Relaxed structures from a DFT study of gaseous MoEtCl; name: chloro(ethyl)molybdenum

They can include metastable forms and fragments. An ion may have rearranged or come apart. Learned potentials proposed many of the starting structures.

The neutral form of MoEtCl (2 C, 1 Cl, 5 H and 1 Mo atoms, quintet), relaxed in ωB97X-D3(BJ):
9
pbc="F F F"
Mo 0.176 0.971 1.206
C -0.348 0.1 -1.022
C 0.192 -0.787 0.073
H -1.354 -0.154 -1.356
H -0.48 1.196 -0.681
H 0.312 0.21 -1.882
H -0.497 -1.566 0.398
H 1.177 -1.205 -0.135
Cl 0.823 1.235 3.399

The cation of MoEtCl (2 C, 1 Cl, 5 H and 1 Mo atoms, charge +1, quartet), relaxed in ωB97X-D3(BJ):
9
pbc="F F F"
Mo 0.39 1.139 1.083
C -0.579 -0.107 -0.678
C -0.037 -0.783 0.542
H -1.645 -0.242 -0.853
H -0.552 1.07 -0.585
H 0.009 -0.251 -1.582
H -0.793 -1.215 1.205
H 0.816 -1.442 0.399
Cl 2.389 1.833 0.47

The anion of MoEtCl (2 C, 1 Cl, 5 H and 1 Mo atoms, charge -1, sextet), relaxed in ωB97X-D3(BJ):
9
pbc="F F F"
Mo 0.358 -1.656 1.074
C 0.195 1.036 -0.696
C -0.713 0.019 0.018
H -0.348 1.853 -1.202
H 0.816 0.55 -1.458
H 0.891 1.51 0.008
H -1.42 -0.392 -0.724
H -1.35 0.567 0.734
Cl 1.571 -3.487 2.246
